Relaxed point defects in Zr16Hf4SO37 (P1)

Each is one defect in a periodic cell, named by the atoms that it adds and removes. Nearby atoms may have rearranged, and its site needn't be the most stable one. Unless it was free, the lattice is the bulk crystal's, which may come from another functional.

One Zr vacancy (Hf8O74S2Zr31), relaxed in r2SCAN:
115
Lattice="7.7605 8.626 0.0038 -4.0236 3.7228 10.3197 12.411 -12.3543 -10.3223" pbc="T T T"
Zr 18.095 -1.949 -8.313
O 14.553 -8.08 -8.223
O 11.247 -8.701 -8.116
O 15.639 -5.311 -7.513
Zr 12.721 -7.648 -7.216
O 16.368 -0.806 -7.162
O 12.293 -5.532 -6.934
Zr 14.131 -4.59 -6.311
O 18.464 -2.271 -6.241
O 15.166 -2.832 -6.144
O 9.638 -6.235 -5.919
Zr 10.653 -4.418 -5.841
O 11.785 -8.025 -5.366
O 12.425 -3.491 -5.162
Zr 16.623 -1.779 -5.138
O 8.441 -8.279 -4.887
Zr 12.007 -1.364 -4.81
O 9.161 -3.754 -4.553
Zr 10.251 -7.34 -4.176
O 6.499 -4.881 -4.155
O 14.481 -4.866 -4.205
O 11.246 -5.503 -4.075
O 10.109 -0.972 -3.781
O 13.498 -0.328 -3.792
Hf 14.48 1.458 -3.776
O 15.571 -2.128 -3.38
O 7.496 -2.087 -3.281
O 8.51 -6.367 -3.087
Zr 4.642 -4.528 -3.099
Zr 12.715 -4.427 -3.113
Zr 8.142 -4.091 -2.825
O 12.291 -2.341 -2.838
O 13.182 2.202 -2.434
O 10.576 0.978 -2.161
O 10.602 -7.722 -2.069
Hf 5.92 -1.589 -2.064
Hf 14.088 -1.462 -2.119
O 9.617 -3.078 -1.793
O 9.253 5.491 -1.767
O 6.227 -3.632 -1.712
Zr 10.462 -1.118 -1.65
O 11.389 3.777 -1.369
O 11.775 -4.816 -1.329
Zr 8.625 -7.588 -1.184
O 12.462 -0.361 -0.97
O 4.386 -0.32 -1.01
Zr 3.923 1.785 -0.744
Zr 11.999 1.75 -0.74
S 7.988 3.001 -0.673
S 8.317 -5.255 -0.58
O 8.887 -0.576 -0.552
O 0.98 -0.71 -0.461
Zr 10.418 -4.084 -0.04
O 3.196 -2.319 0.042
O 6.368 -1.662 -0.016
O 14.488 -1.72 0.012
Zr 9.981 4.386 -0.028
O 11.103 -2.165 0.121
O 5.319 2.802 0.332
O 5.584 -5.69 0.353
O 2.294 2.347 0.406
Zr 6.35 4.692 0.364
Zr 6.517 -3.885 0.462
O 10.477 2.365 0.483
O 7.606 -7.744 0.644
Hf 12.671 -1.241 1.026
O 8.429 -2.979 1.113
Hf 4.542 -1.2 1.07
O 8.133 5.577 1.108
Hf 8.141 -0.985 1.215
O 4.092 0.81 1.374
O 12.335 0.774 1.386
Hf 7.723 7.658 1.393
O 4.77 5.34 1.554
O 5.193 -3.105 1.753
Zr 5.783 1.906 2.147
O 10.248 4.285 2.129
O 6.419 -0.176 2.16
O 9.454 0.213 2.242
O 6.897 3.604 2.199
O 1.363 0.204 2.319
Zr 2.393 1.995 2.424
Zr 10.531 2.026 2.469
O 3.528 -1.556 2.84
O 4.247 2.902 3.125
Zr 8.383 4.67 3.152
Zr 4.122 -3.603 3.449
Zr 3.853 5.078 3.384
O 7.983 6.808 3.38
O 0.97 2.723 3.737
O 9.04 2.705 3.739
Zr 2.056 -0.885 4.085
O 3.048 0.924 4.202
O 6.288 1.521 4.17
O 5.321 6.08 4.325
O 1.976 5.541 4.429
O 10.061 5.493 4.491
Zr 6.315 7.904 4.493
O 7.356 4.291 4.921
O 0.372 0.223 5.209
Zr 4.473 1.992 5.234
O 3.998 4.058 5.413
Zr -0.02 2.342 5.484
O 4.854 8.607 5.767
Zr 5.854 5.011 6.247
O 6.973 6.773 6.211
Hf 2.357 5.303 6.394
O -1.874 2.718 6.497
O 1.5 3.401 6.634
O 4.119 6.1 6.921
O 0.178 1.349 7.514
Zr 3.791 8.172 7.489
O 1.005 5.887 7.817
Zr -1.527 2.398 8.621
O 1.952 8.716 8.58
